Relaxed structures: Fm-3m SrS(100) on P63/mmc BN(0001)

3 cells of SrS(100) on 10 of BN(0001), with [011] along [1-100]; the film is strained by +1.7% and −2.1% in the plane and +0.3% along its normal. The learned potential PET-MAD placed the film on the substrate, for up to three pairs of terminations. DFT then relaxed up to 6 Å on each side of the interface, with the rest of the substrate held and the rest of the film rigid, and the same atoms of each slab alone.

The strained slab of Fm-3m SrS(100) alone (18 S and 18 Sr atoms), relaxed in r2SCAN+rVV10:
36
Lattice="0 4.3341 0 -12.5114 0 0 0 0 28.8" pbc="T T F"
Sr -11.832 1.117 6.924
Sr -7.66 1.116 6.926
Sr -3.489 1.116 6.926
S -9.747 3.285 6.878
S -5.575 3.285 6.877
S -1.405 3.285 6.878
S -11.835 1.118 9.886
S -7.665 1.117 9.886
S -3.495 1.118 9.886
Sr -9.749 3.284 9.868
Sr -5.578 3.283 9.868
Sr -1.408 3.284 9.868
Sr -11.836 1.116 12.893
Sr -7.666 1.116 12.893
Sr -3.495 1.116 12.893
S -9.751 3.283 12.893
S -5.58 3.283 12.893
S -1.41 3.283 12.893
S -11.836 1.116 15.914
S -7.666 1.116 15.914
S -3.495 1.116 15.914
Sr -9.751 3.283 15.914
Sr -5.58 3.283 15.914
Sr -1.41 3.283 15.914
Sr -11.831 1.12 18.936
Sr -7.661 1.12 18.936
Sr -3.49 1.12 18.936
S -9.747 3.288 18.92
S -5.577 3.288 18.92
S -1.406 3.288 18.92
S -11.831 1.12 21.923
S -7.661 1.12 21.923
S -3.49 1.12 21.923
Sr -9.746 3.286 21.878
Sr -5.575 3.286 21.878
Sr -1.405 3.286 21.878
